Relaxed surfaces of ZnCuSe2 (R3m)

Miller indices refer to the conventional cell with roughly a = 3.9 Å, c = 19.2 Å. A slab's termination, or an adsorbate's site, needn't be the most stable one. Unless it was free, the lattice is the bulk crystal's, which may come from another functional.

A (0001) slab (2 Cu, 4 Se and 2 Zn atoms), relaxed in RPBE with the first 5 atoms held:
8
Lattice="4.0091 0 0 -2.0045 3.472 0 0 0 24.9073" pbc="T T F"
Se 0 0 5.83
Zn 2.005 1.157 6.642
Se 2.005 1.157 9.217
Cu 0 2.315 9.97
Se 0 2.315 12.437
Zn 0 0 13.335
Se 0 0 15.874
Cu 2.005 1.157 16.123

A (0001) slab with H added as an adsorbate (6 Cu, 1 H, 12 Se and 6 Zn atoms), relaxed in RPBE with the first 15 atoms held:
25
Lattice="0 6.9439 0 -6.0136 3.472 0 0 0 24.9073" pbc="T T F"
Cu -2.005 1.157 6.289
Cu -4.009 4.629 6.289
Cu 0 4.629 6.289
Se 0 0 6.538
Se -2.005 3.472 6.538
Se -4.009 6.944 6.538
Zn 0 0 9.079
Zn -2.005 3.472 9.079
Zn -4.009 6.944 9.079
Se -4.009 2.315 9.97
Se 0 2.315 9.97
Se -2.005 5.787 9.97
Cu -4.009 2.315 12.437
Cu 0 2.315 12.437
Cu -2.005 5.787 12.437
Se -2.018 1.165 13.199
Se -3.996 4.637 13.199
Se 0 4.614 13.199
Zn -0.002 4.429 15.732
Zn -3.836 4.729 15.734
Zn -2.179 8.2 15.732
Se -0.001 0 16.312
Se -2.006 3.471 16.727
Se -4.011 6.943 16.727
H 0.001 0 17.794

A (0001) slab with CO added as an adsorbate (1 C, 6 Cu, 1 O, 12 Se and 6 Zn atoms), relaxed in RPBE with the first 15 atoms held:
26
Lattice="0 6.9439 0 -6.0136 3.472 0 0 0 24.9073" pbc="T T F"
Cu -2.005 1.157 6.289
Cu -4.009 4.629 6.289
Cu 0 4.629 6.289
Se 0 0 6.538
Se -2.005 3.472 6.538
Se -4.009 6.944 6.538
Zn 0 0 9.079
Zn -2.005 3.472 9.079
Zn -4.009 6.944 9.079
Se -4.009 2.315 9.97
Se 0 2.315 9.97
Se -2.005 5.787 9.97
Cu -4.009 2.315 12.437
Cu 0 2.315 12.437
Cu -2.005 5.787 12.437
Se -2.003 1.156 13.2
Se -4.011 4.628 13.2
Se 0 4.631 13.2
Zn -2.618 1.511 15.527
Zn 0 3.921 15.527
Zn -3.395 4.984 15.527
Se -2.005 3.472 16.813
Se -4.01 6.944 16.813
Se -0.481 6.666 20.579
C -5.007 4.053 20.709
O -3.996 4.637 20.798

A (0001) slab with CO added as an adsorbate (1 C, 6 Cu, 1 O, 12 Se and 6 Zn atoms), relaxed in RPBE with the first 15 atoms held:
26
Lattice="0 6.9439 0 -6.0136 3.472 0 0 0 24.9073" pbc="T T F"
Se 0 0 5.83
Se -2.005 3.472 5.83
Se -4.009 6.944 5.83
Zn -2.005 1.157 6.642
Zn -4.009 4.629 6.642
Zn 0 4.629 6.642
Se -2.005 1.157 9.217
Se -4.009 4.629 9.217
Se 0 4.629 9.217
Cu -4.009 2.315 9.97
Cu 0 2.315 9.97
Cu -2.005 5.787 9.97
Se -4.009 2.315 12.437
Se 0 2.315 12.437
Se -2.005 5.787 12.437
Zn -1.993 3.479 13.346
Zn 0 6.93 13.346
Zn -4.021 6.951 13.346
Se -1.948 3.506 15.854
Se 0 6.879 15.854
Se -4.065 6.978 15.854
Cu -2.004 1.159 16.052
Cu -4.009 4.63 16.052
Cu -6.013 8.103 16.857
C -0.009 4.608 18.724
O -0.023 4.577 19.872

A (0001) slab (6 Cu, 12 Se and 6 Zn atoms), relaxed in RPBE with the first 15 atoms held:
24
Lattice="0 6.9439 0 -6.0136 3.472 0 0 0 24.9073" pbc="T T F"
Se 0 0 5.83
Se -2.005 3.472 5.83
Se -4.009 6.944 5.83
Zn -2.005 1.157 6.642
Zn -4.009 4.629 6.642
Zn 0 4.629 6.642
Se -2.005 1.157 9.217
Se -4.009 4.629 9.217
Se 0 4.629 9.217
Cu -4.009 2.315 9.97
Cu 0 2.315 9.97
Cu -2.005 5.787 9.97
Se -4.009 2.315 12.437
Se 0 2.315 12.437
Se -2.005 5.787 12.437
Zn 0 0.001 13.344
Zn -2.005 3.472 13.344
Zn -4.008 6.944 13.344
Se -2.003 3.473 15.87
Se -4.01 6.945 15.87
Se 0 6.943 15.87
Cu -2.004 1.157 16.106
Cu -4.009 4.629 16.106
Cu -6.013 8.101 16.122
